Relaxed structures from a DFT study of these cases:
- an O vacancy with added N near the interface of amorphous HfO2 on amorphous In3GaZn2O8
- an O vacancy near the interface of amorphous HfO2 on amorphous In3GaZn2O8

They can include metastable forms and reference structures, such as a clean host or a free molecule. Learned potentials proposed many of the starting structures, and made any amorphous part.

A periodic cell (Ga10Hf40In30NO159Zn20, charge +2, net moment 1 μB), relaxed in r2SCAN:
260
Lattice="11 0 0 0 11 0 0 0 26.6804" pbc="T T T"
O 6.158 8.34 0.016
In 1.663 9.326 0.213
O 4.358 5.787 0.309
N 5.005 0.181 0.649
Ga 0.749 4.101 0.714
O 3.432 8.33 0.693
O 10.391 5.452 0.845
In 9.614 1.752 0.918
O 6.294 10.758 0.911
O 0.28 7.811 1.124
Zn 4.915 2.101 1.216
O 6.995 5.296 1.408
Zn 6.789 7.29 1.522
In 9.771 9.309 1.796
O 0.488 2.634 1.893
O 0.721 10.234 1.902
O 1.842 5.082 1.952
In 3.583 6.485 2.061
In 4.607 9.475 2.117
In 1.785 1.008 2.151
O 8.592 7.576 2.208
In 8.847 5.244 2.337
O 9.037 0.211 2.379
Ga 0.67 6.484 2.42
O 3.447 2.227 2.52
Zn 7.135 0.53 2.621
O 6.262 2.33 2.722
O 9.07 3.14 2.711
Zn 5.994 4.224 2.652
O 5.267 7.616 2.794
O 3.046 10.486 3.084
O 2.07 7.395 3.226
Zn 2.952 3.873 3.37
O 4.514 5.069 3.477
O 10.444 5.877 3.642
O 5.706 10.616 3.601
In 1.492 9.259 3.811
Zn 4.265 0.953 3.891
O 10.306 9.127 3.935
In 10.922 3.415 3.993
Zn 7.775 2.576 4.083
O 0.611 1.264 4.216
O 7.727 5.509 4.191
In 9.855 0.125 4.52
In 9.071 7.418 4.511
In 5.612 6.59 4.736
O 1.759 3.979 4.824
O 7.912 0.698 4.886
O 7.135 8.053 4.947
In 6.556 9.91 5.426
O 3.433 1.347 5.527
O 9.657 3.613 5.596
O 3.702 6.923 5.695
O 6.966 3.096 5.761
O 1.787 9.314 5.846
Ga 7.966 4.684 5.891
In 1.472 1.123 6.24
In 2.528 5.255 6.297
O 6.222 5.52 6.398
O 9.782 7.903 6.444
O 4.671 9.702 6.392
O 10.584 0.048 6.498
Ga 3.282 8.466 6.609
Zn 5.413 3.568 6.942
Ga 4.179 0.41 6.958
In 7.564 1.436 7.01
Zn 0.171 9.141 6.958
O 7.466 10.363 7.223
O 5.504 1.548 7.439
O 8.758 5.298 7.451
O 0.912 5.542 7.492
O 3.751 4.232 7.557
In 10.507 3.965 7.658
O 2.646 0.29 7.925
O 0.806 2.261 7.902
Ga 9.088 7.054 7.89
O 9.048 2.329 8.082
Zn 6.309 6.065 8.212
O 2.82 8.063 8.335
In 10.27 0.577 8.565
O 7.494 7.562 8.73
O 6.286 4.077 8.817
O 0.423 9.745 8.824
Zn 1.405 6.721 9.005
In 6.98 9.658 9.111
O 10.348 7.04 9.25
Zn 2.088 1.942 9.353
Zn 5.382 1.296 9.466
In 2.553 9.783 9.547
In 4.278 4.454 9.617
O 4.934 10.365 9.595
O 7.258 1.223 9.679
O 9.003 10.037 9.737
In 7.982 3.374 9.764
O 10.016 4.245 9.79
O 3.946 2.428 9.886
O 5.252 6.418 9.859
O 2.613 5.668 10.245
Ga 10.453 8.797 10.252
O 10.405 1.206 10.514
O 2.273 0.453 10.746
O 1.271 8.039 10.702
Ga 9.779 5.915 10.762
In 6.991 7.062 11.029
In 3.746 7.207 11.111
In 8.492 0.576 11.238
O 1.638 2.968 11.187
O 7.987 5.258 11.16
O 6.602 9.082 11.173
O 9.143 7.662 11.334
In 10.589 3.042 11.576
O 3.49 9.158 11.621
Ga 5.11 10.118 11.575
Zn 0.725 0.39 11.843
O 8.479 2.692 11.769
In 3.539 1.911 11.931
O 4.055 4.085 12.064
In 2.018 4.799 12.106
O 10.775 9.707 12.085
O 5.418 0.883 12.217
O 10.857 5.252 12.165
O 5.378 6.779 12.559
In 1.343 8.381 12.786
Zn 8.067 4.224 12.897
O 8.034 10.693 13.016
In 9.12 8.805 13.104
O 10.83 1.53 13.156
Ga 4.991 5.101 13.242
O 2.581 6.611 13.188
O 2.634 1.005 13.598
O 5.2 9.849 13.673
O 6.41 4.106 13.781
O 10.713 7.529 13.876
O 1.243 3.952 13.958
Zn 5.869 8.048 14.019
O 7.72 7.694 14.062
Hf 6.379 0.398 14.201
O 9.213 4.617 14.4
Hf 10.99 5.616 14.359
Zn 3.394 10.371 14.364
Zn 9.809 0.735 14.666
Hf 1.203 2.055 14.682
O 2.241 8.784 14.7
O 4.342 5.293 14.99
O 5.235 1.935 15.074
Hf 3.178 6.988 15.314
O 8.125 0.378 15.379
O 0.536 10.989 15.385
Zn 8.305 6.714 15.55
O 10.443 2.432 15.668
Hf 5.855 3.896 15.745
O 4.914 7.993 15.714
O 1.517 5.938 15.812
O 2.506 2.372 16.22
O 5.875 10.745 16.17
O 7.525 2.785 16.339
O 10.023 5.956 16.252
Hf 9.269 3.876 16.404
O 7.012 5.419 16.383
O 3.178 10.683 16.35
Hf 1.371 9.748 16.646
Hf 4.383 1.212 16.805
O 7.684 7.928 17.053
Hf 7.875 0.906 17.284
O 2.561 7.806 17.296
O 10.864 8.269 17.319
Hf 5.886 8.951 17.254
O 4.697 3.435 17.354
O 0.188 4.116 17.571
Hf 0.656 6.382 17.621
O 9.606 10.669 17.639
Hf 2.057 3.288 17.907
O 8.681 4.623 18.218
O 5.999 1.291 18.258
O 9.266 2.041 18.286
Hf 7.122 5.996 18.35
Hf 9.121 8.799 18.298
O 5.347 7.306 18.392
O 7.323 10.064 18.47
O 1.414 10.604 18.503
O 3.414 1.851 18.665
O 2.245 5.181 18.693
O 4.667 9.796 18.745
O 0.91 2.096 19.065
Hf 3.552 8.06 19.16
Hf 10.542 0.512 19.268
Hf 5.25 2.977 19.39
Hf 10.119 3.646 19.403
O 6.133 4.736 19.437
O 10.73 5.851 19.5
O 8.399 7.168 19.465
O 1.512 7.701 19.735
O 10.18 9.38 19.923
Hf 2.657 0.547 20.058
Hf 6.269 10.99 20.102
O 6.848 2.222 20.453
Hf 1.588 5.757 20.597
O 3.725 6.633 20.596
O 4.604 1.053 20.735
O 9.935 1.936 20.719
O 8.798 4.46 20.75
O 3.013 9.577 20.748
O 0.786 0.11 20.998
O 0.589 3.978 20.999
O 8.046 10.854 20.975
O 4.33 3.699 21.096
Hf 9.362 6.338 21.116
Hf 0.779 9.028 21.197
O 2.377 1.911 21.616
O 5.895 9.605 21.634
Hf 7.502 3.41 21.879
O 0.177 6.96 21.885
Hf 0.436 2.131 22.024
O 8.057 7.599 22.038
Hf 4.477 5.517 22.134
O 6.482 5.141 22.372
Hf 8.023 9.563 22.432
O 2.357 5.633 22.488
Hf 4.148 2.201 22.618
Hf 4.099 9.194 22.598
O 10.149 9.37 22.713
O 2.054 8.588 22.848
O 4.056 0.121 23.139
O 8.946 5.423 23.074
O 6.194 2.308 23.162
O 8.867 2.627 23.235
O 4.891 7.332 23.205
O 4.114 4.103 23.6
O 0.616 0.653 23.69
Hf 7.291 6.575 23.73
Hf 1.452 6.879 23.738
O 0.436 3.216 23.777
O 8.517 10.852 24.12
O 7.153 8.632 24.201
Hf 9.737 4.187 24.472
Hf 10.46 10.25 24.528
Hf 7.53 1.743 24.622
O 3.187 1.952 24.565
O 0.03 5.879 24.844
O 3.921 9.22 24.806
O 6.081 0.262 24.975
O 5.831 5.844 25.019
O 2.897 6.365 25.022
Hf 4.079 0.193 25.212
O 0.534 8.519 25.201
Hf 1.159 1.891 25.267
O 8.018 3.557 25.422
Hf 3.807 4.351 25.549
O 8.452 6.36 25.459
Hf 4.595 7.41 25.585
Hf 7.321 9.847 25.834
O 10.861 0.501 26.145
O 10.569 3.11 26.172
Hf 10.127 7.078 26.179
O 2.11 3.572 26.261
Zn 6.709 4.644 26.303
O 9.208 9.114 26.323
O 8.087 0.935 26.442
O 5.235 3.196 26.378
O 2.415 0.332 26.506

A periodic cell (Ga10Hf40In30NO159Zn20, charge +3, net moment 2 μB), relaxed in r2SCAN:
260
Lattice="11 0 0 0 11 0 0 0 26.6804" pbc="T T T"
O 6.09 8.476 0.08
In 1.683 9.285 0.174
O 4.332 5.772 0.308
Ga 0.76 4.077 0.736
O 3.442 8.295 0.698
N 5.125 0.249 0.819
In 9.617 1.734 0.904
O 10.46 5.444 0.915
O 6.324 10.89 0.995
O 0.343 7.816 1.106
Zn 5.047 2.364 1.285
O 6.961 5.219 1.427
Zn 6.796 7.201 1.387
O 8.715 7.458 1.634
In 9.796 9.305 1.777
O 0.549 2.554 1.861
O 0.757 10.214 1.89
In 1.897 0.957 1.982
O 1.826 5.011 2.049
In 3.587 6.382 2.1
In 4.655 9.347 2.132
In 8.848 5.257 2.314
O 9.066 0.187 2.383
Ga 0.664 6.473 2.404
O 3.522 2.189 2.481
O 9.128 3.135 2.631
O 6.293 2.298 2.825
O 5.327 7.502 2.771
Zn 7.23 0.562 2.873
Zn 6.167 4.229 2.941
O 3.124 10.457 3.014
O 2.083 7.364 3.225
Zn 2.99 3.776 3.431
O 4.507 5.004 3.533
O 5.768 10.496 3.608
O 10.379 5.984 3.663
In 1.544 9.265 3.756
Zn 4.338 0.901 3.854
In 10.987 3.282 3.921
O 10.32 9.088 3.902
O 7.571 5.282 4.099
O 0.673 1.194 4.206
Zn 8.021 2.627 4.21
In 9.925 0.081 4.555
In 5.644 6.565 4.717
In 9.287 7.421 4.735
O 7.299 7.98 4.809
O 7.966 0.661 4.891
O 1.766 3.861 4.876
O 9.591 3.483 5.437
In 6.63 9.798 5.434
O 3.512 1.303 5.492
O 3.741 6.888 5.68
O 6.956 3.062 5.828
O 1.838 9.276 5.789
Ga 7.908 4.674 5.892
In 1.541 1.189 6.218
In 2.561 5.224 6.283
O 6.274 5.582 6.415
O 4.731 9.634 6.379
O 10.667 0.062 6.518
O 9.849 8.052 6.595
Ga 3.31 8.429 6.584
Ga 4.217 0.347 6.934
Zn 5.412 3.5 6.986
Zn 0.337 9.198 7.034
In 7.567 1.393 7.06
O 8.927 5.379 7.243
O 7.494 10.313 7.22
O 5.511 1.496 7.468
O 0.935 5.537 7.455
In 10.532 3.961 7.647
O 3.787 4.241 7.569
O 2.674 0.269 7.889
O 0.852 2.287 7.893
Ga 9.126 7.074 7.945
O 9.079 2.345 8.052
Zn 6.264 6.09 8.234
O 2.796 8.069 8.303
In 10.311 0.591 8.565
O 7.514 7.53 8.744
O 6.316 4.097 8.809
O 0.477 9.78 8.89
Zn 1.424 6.703 8.997
In 7.009 9.632 9.126
O 10.394 7.028 9.279
Zn 2.111 1.955 9.361
Zn 5.392 1.265 9.492
O 7.287 1.213 9.642
In 4.296 4.455 9.646
In 2.606 9.788 9.555
O 4.959 10.337 9.592
O 9.031 10.033 9.724
In 7.989 3.365 9.771
O 9.997 4.263 9.763
O 3.974 2.428 9.89
O 5.245 6.431 9.88
O 2.614 5.656 10.24
Ga 10.488 8.804 10.276
O 10.416 1.219 10.508
O 2.295 0.467 10.739
O 1.307 8.028 10.726
Ga 9.778 5.919 10.779
In 6.986 7.055 11.076
In 3.715 7.205 11.136
In 8.511 0.568 11.23
O 1.64 2.972 11.178
O 7.988 5.257 11.172
O 6.634 9.083 11.187
O 9.15 7.667 11.332
In 10.591 3.047 11.577
O 3.511 9.17 11.617
Ga 5.133 10.109 11.59
Zn 0.744 0.397 11.839
O 8.479 2.685 11.761
In 3.55 1.912 11.939
O 4.056 4.09 12.058
In 2.015 4.796 12.111
O 10.781 9.715 12.083
O 5.436 0.887 12.198
O 10.852 5.239 12.164
O 5.362 6.789 12.57
In 1.332 8.383 12.805
Zn 8.06 4.211 12.901
O 8.046 10.706 13.016
O 10.827 1.532 13.146
In 9.113 8.81 13.104
Ga 4.983 5.107 13.247
O 2.576 6.611 13.19
O 2.629 1.003 13.595
O 5.205 9.86 13.674
O 6.399 4.104 13.775
O 10.699 7.524 13.874
O 1.235 3.952 13.957
O 7.709 7.677 14.037
Zn 5.862 8.055 14.035
Hf 6.376 0.415 14.205
O 9.204 4.609 14.399
Hf 10.977 5.611 14.364
Zn 3.391 10.371 14.37
Zn 9.794 0.741 14.656
Hf 1.192 2.053 14.682
O 2.232 8.787 14.703
O 4.328 5.297 14.99
O 5.212 1.941 15.064
Hf 3.163 6.988 15.321
O 8.112 0.381 15.378
O 0.52 10.991 15.376
Zn 8.286 6.721 15.547
O 10.432 2.435 15.665
Hf 5.84 3.901 15.741
O 4.892 8.005 15.714
O 1.499 5.938 15.818
O 2.487 2.384 16.222
O 10.002 5.96 16.249
O 5.859 10.761 16.171
O 7.505 2.786 16.33
Hf 9.25 3.876 16.403
O 6.99 5.429 16.376
O 3.16 10.69 16.354
Hf 1.349 9.754 16.646
Hf 4.358 1.227 16.8
O 7.655 7.94 17.042
Hf 7.849 0.91 17.282
O 4.687 3.444 17.35
O 2.534 7.816 17.296
O 10.837 8.277 17.315
Hf 5.861 8.964 17.256
O 0.155 4.123 17.577
Hf 0.629 6.392 17.622
O 9.578 10.678 17.638
Hf 2.02 3.298 17.91
O 8.648 4.632 18.214
O 5.97 1.302 18.258
O 9.238 2.052 18.281
Hf 7.088 6.005 18.344
Hf 9.093 8.807 18.292
O 5.314 7.318 18.388
O 7.293 10.073 18.465
O 1.382 10.613 18.501
O 3.385 1.869 18.661
O 2.213 5.188 18.703
O 4.646 9.81 18.757
O 0.88 2.101 19.073
Hf 3.521 8.077 19.156
Hf 10.503 0.522 19.269
Hf 5.22 2.994 19.38
Hf 10.078 3.661 19.404
O 6.106 4.752 19.446
O 10.694 5.869 19.501
O 8.359 7.182 19.46
O 1.48 7.712 19.738
O 10.148 9.382 19.923
Hf 2.612 0.566 20.048
Hf 6.228 0.004 20.093
O 6.809 2.23 20.456
Hf 1.55 5.772 20.605
O 3.696 6.667 20.604
O 4.563 1.074 20.733
O 9.887 1.952 20.718
O 8.755 4.479 20.748
O 2.975 9.593 20.748
O 8.017 10.855 20.949
O 0.745 0.122 20.997
O 0.545 3.997 21
O 4.284 3.728 21.082
Hf 9.324 6.356 21.108
Hf 0.745 9.04 21.197
O 2.329 1.932 21.605
O 5.858 9.635 21.651
Hf 7.467 3.421 21.874
O 0.136 6.975 21.893
Hf 0.387 2.15 22.017
O 8.013 7.615 22.036
Hf 4.438 5.546 22.13
O 6.442 5.147 22.391
Hf 7.99 9.584 22.414
O 2.319 5.662 22.499
Hf 4.103 2.239 22.579
Hf 4.052 9.188 22.584
O 10.113 9.387 22.718
O 2.014 8.592 22.854
O 3.991 0.134 23.12
O 8.92 5.447 23.067
O 6.144 2.302 23.161
O 8.816 2.655 23.243
O 4.859 7.353 23.207
O 4.084 4.126 23.59
O 0.557 0.688 23.677
Hf 7.263 6.582 23.722
O 0.384 3.258 23.771
Hf 1.375 6.894 23.758
O 8.455 10.874 24.093
O 7.13 8.64 24.222
O 3.118 1.975 24.521
Hf 9.695 4.243 24.496
Hf 10.419 10.259 24.532
Hf 7.487 1.783 24.624
O 3.879 9.249 24.811
O 10.973 5.911 24.91
O 5.798 5.889 25.042
O 2.864 6.398 25.025
Hf 4.029 0.239 25.131
O 6.013 0.288 25.055
Hf 1.101 1.943 25.226
O 0.502 8.535 25.197
O 7.99 3.569 25.436
Hf 3.784 4.372 25.532
O 8.406 6.322 25.458
Hf 4.542 7.433 25.59
Hf 7.323 9.871 25.801
O 10.887 0.522 26.146
O 10.546 3.135 26.18
O 5.227 3.163 26.294
O 2.105 3.582 26.259
Zn 6.681 4.663 26.304
Hf 10.024 7.112 26.274
O 9.221 9.187 26.252
O 8.095 0.929 26.407
O 2.469 0.311 26.531

A periodic cell (Ga10Hf40In30NO159Zn20, charge +1, net moment 2 μB), relaxed in r2SCAN:
260
Lattice="11 0 0 0 11 0 0 0 26.6804" pbc="T T T"
O 7.922 0.956 0.007
O 4.345 5.753 0.327
In 1.722 9.24 0.27
N 4.89 0.112 0.574
Ga 0.847 4.083 0.744
O 3.48 8.258 0.722
O 10.505 5.389 0.918
In 9.637 1.837 0.963
Zn 5.003 1.968 1.087
O 0.405 7.779 1.13
O 7.006 5.321 1.432
Zn 6.902 7.396 1.416
O 7.388 9.651 1.437
O 8.851 7.353 1.596
In 9.609 9.393 1.8
O 0.572 2.615 1.915
O 0.695 10.214 1.908
In 1.871 0.958 2.021
O 1.938 5.056 1.987
In 4.867 9.514 1.985
Zn 7.178 0.464 2.144
In 3.654 6.517 2.105
In 8.88 5.265 2.348
O 3.537 2.195 2.448
Ga 0.729 6.456 2.416
O 9.197 0.4 2.482
O 6.4 2.311 2.527
Zn 5.928 4.157 2.475
O 9.132 3.199 2.779
O 5.388 7.619 2.759
O 3.125 10.423 2.967
Zn 3.013 3.829 3.319
O 2.112 7.341 3.304
O 4.592 5.045 3.485
O 5.815 10.74 3.537
O 10.497 5.922 3.673
In 1.53 9.251 3.715
Zn 4.269 0.885 3.824
O 10.254 9.093 3.894
Zn 7.727 2.41 3.972
In 10.986 3.391 3.985
O 0.685 1.282 4.251
O 7.875 5.626 4.252
In 9.937 0.134 4.514
In 5.762 6.594 4.668
In 9.23 7.384 4.676
O 1.839 3.958 4.811
O 7.271 8.098 4.91
O 8.014 0.716 4.981
In 6.641 9.966 5.314
O 3.5 1.374 5.477
O 7.049 3.104 5.704
O 9.793 3.66 5.651
O 3.843 6.932 5.683
O 1.847 9.31 5.767
Ga 8.105 4.647 5.854
In 1.54 1.177 6.218
In 2.615 5.289 6.213
O 4.741 9.736 6.322
O 6.289 5.495 6.378
O 10.663 0.057 6.518
Ga 3.358 8.492 6.53
O 9.903 7.944 6.554
Ga 4.255 0.438 6.888
Zn 5.508 3.608 6.865
In 7.634 1.433 6.997
Zn 0.316 9.187 6.979
O 7.438 10.364 7.213
O 5.557 1.61 7.415
O 8.812 5.329 7.445
O 3.84 4.248 7.496
O 1.03 5.539 7.483
In 10.582 3.991 7.674
O 2.732 0.321 7.89
O 0.861 2.274 7.917
Ga 9.146 7.068 7.941
O 9.092 2.341 8.098
Zn 6.371 6.072 8.187
O 2.852 8.102 8.267
In 10.336 0.594 8.567
O 7.536 7.564 8.75
O 6.334 4.093 8.802
O 0.505 9.771 8.861
Zn 1.472 6.74 8.98
In 7.026 9.679 9.101
Zn 2.139 1.946 9.346
O 10.417 7.033 9.28
Zn 5.415 1.318 9.428
In 2.648 9.81 9.509
In 4.318 4.472 9.571
O 4.972 10.389 9.592
O 7.287 1.213 9.688
O 9.058 10.043 9.727
In 8.019 3.376 9.754
O 10.051 4.258 9.796
O 5.277 6.437 9.831
O 3.986 2.453 9.882
O 2.648 5.652 10.233
Ga 10.518 8.812 10.255
O 10.449 1.206 10.531
O 2.314 0.464 10.726
O 1.333 8.015 10.707
Ga 9.809 5.924 10.78
In 7.012 7.073 11.018
In 3.757 7.205 11.104
In 8.532 0.573 11.243
O 1.655 2.962 11.197
O 8.013 5.271 11.167
O 6.65 9.106 11.173
O 9.174 7.678 11.33
In 10.605 3.05 11.588
O 3.541 9.166 11.591
Ga 5.147 10.136 11.567
O 8.496 2.7 11.759
Zn 0.787 0.406 11.864
In 3.567 1.931 11.93
O 4.061 4.084 12.083
In 2.032 4.795 12.113
O 10.824 9.709 12.081
O 5.435 0.9 12.224
O 10.873 5.249 12.179
O 5.392 6.773 12.54
In 1.347 8.347 12.788
Zn 8.053 4.219 12.9
O 8.09 10.717 13.047
In 9.142 8.807 13.104
O 10.795 1.514 13.156
O 2.589 6.594 13.191
Ga 4.989 5.111 13.26
O 2.577 0.978 13.539
O 5.208 9.863 13.67
O 6.398 4.093 13.788
O 10.711 7.508 13.878
O 1.219 3.919 13.958
Zn 5.872 8.055 13.985
O 7.725 7.699 14.052
Hf 6.359 0.429 14.221
Zn 3.379 10.365 14.331
O 9.203 4.589 14.408
Hf 10.976 5.592 14.384
Zn 9.757 0.705 14.658
Hf 1.182 2.02 14.692
O 2.238 8.772 14.678
O 4.319 5.298 14.998
O 5.186 1.931 15.079
Hf 3.139 6.99 15.348
O 8.072 0.418 15.407
O 0.471 10.95 15.372
O 10.401 2.419 15.645
Zn 8.289 6.725 15.557
O 4.897 7.981 15.665
Hf 5.814 3.893 15.763
O 1.487 5.915 15.836
O 2.45 2.382 16.22
O 5.845 10.768 16.174
O 9.994 5.958 16.259
O 3.103 10.732 16.277
O 7.474 2.793 16.371
Hf 9.23 3.877 16.433
O 6.973 5.434 16.37
Hf 1.356 9.738 16.659
Hf 4.34 1.204 16.846
O 7.641 7.943 17.038
Hf 5.813 8.939 17.197
Hf 7.79 0.914 17.326
O 4.656 3.403 17.338
O 2.51 7.832 17.286
O 10.803 8.293 17.368
O 0.131 4.096 17.576
Hf 0.649 6.425 17.66
O 9.485 10.681 17.66
Hf 2.016 3.315 17.911
O 9.241 2.075 18.247
O 8.62 4.641 18.224
O 5.944 1.274 18.315
Hf 7.069 6.023 18.339
Hf 9.041 8.805 18.329
O 5.306 7.383 18.414
O 4.489 9.903 18.515
O 7.226 10.025 18.516
O 1.288 10.666 18.466
O 3.358 1.877 18.667
O 2.183 5.181 18.71
O 0.889 2.131 19.121
Hf 10.484 0.556 19.231
O 5.98 4.813 19.341
Hf 3.594 8.142 19.343
Hf 5.237 2.996 19.436
Hf 10.053 3.668 19.432
O 10.677 5.857 19.497
O 8.347 7.179 19.48
O 1.475 7.707 19.723
O 10.002 9.477 20.001
Hf 5.907 10.701 20.034
Hf 2.504 0.658 20.075
O 6.815 2.425 20.515
Hf 1.528 5.771 20.637
O 3.62 6.581 20.646
O 4.515 1.033 20.716
O 9.824 1.933 20.713
O 8.721 4.479 20.744
O 2.723 9.691 20.716
O 5.099 9.035 20.897
O 0.642 0.17 20.999
O 0.496 3.983 21.032
O 4.273 3.684 21.125
Hf 9.295 6.332 21.13
Hf 0.707 9.062 21.18
O 7.347 10.664 21.378
O 2.301 1.908 21.705
O 0.099 6.97 21.878
Hf 7.495 3.456 22.003
Hf 0.325 2.134 22.074
O 8.032 7.601 22.076
Hf 4.399 5.485 22.2
O 6.413 5.174 22.381
O 2.264 5.628 22.531
Hf 4.149 2.142 22.634
Hf 3.916 9.116 22.568
Hf 8.225 9.515 22.637
O 1.966 8.55 22.803
O 10.232 9.402 22.794
O 4.237 0.015 23.093
O 8.858 5.356 23.087
O 6.187 2.322 23.28
O 8.883 2.591 23.309
O 4.814 7.358 23.255
O 4.043 4.043 23.611
O 0.603 0.667 23.721
O 0.428 3.245 23.807
Hf 7.256 6.569 23.789
Hf 1.354 6.861 23.817
O 7.285 8.633 24.234
O 8.589 10.894 24.278
O 3.183 1.825 24.523
Hf 9.722 4.197 24.546
Hf 7.51 1.709 24.719
Hf 10.517 10.243 24.685
O 3.72 9.179 24.835
O 10.939 5.897 24.905
O 5.752 5.789 24.988
O 2.81 6.289 25.04
O 6.103 0.17 25.056
Hf 4.072 0.11 25.228
O 0.596 8.497 25.233
Hf 1.162 1.902 25.264
O 8.053 3.501 25.521
O 8.405 6.266 25.494
Hf 3.861 4.333 25.579
Hf 4.484 7.385 25.587
Hf 7.34 9.822 26.023
O 10.829 0.573 26.193
O 10.609 3.132 26.202
O 9.324 9.133 26.222
O 5.312 3.195 26.342
O 2.184 3.5 26.285
Zn 6.766 4.708 26.305
Hf 10.045 7.093 26.354
O 2.361 0.293 26.506
O 6.073 8.262 26.512
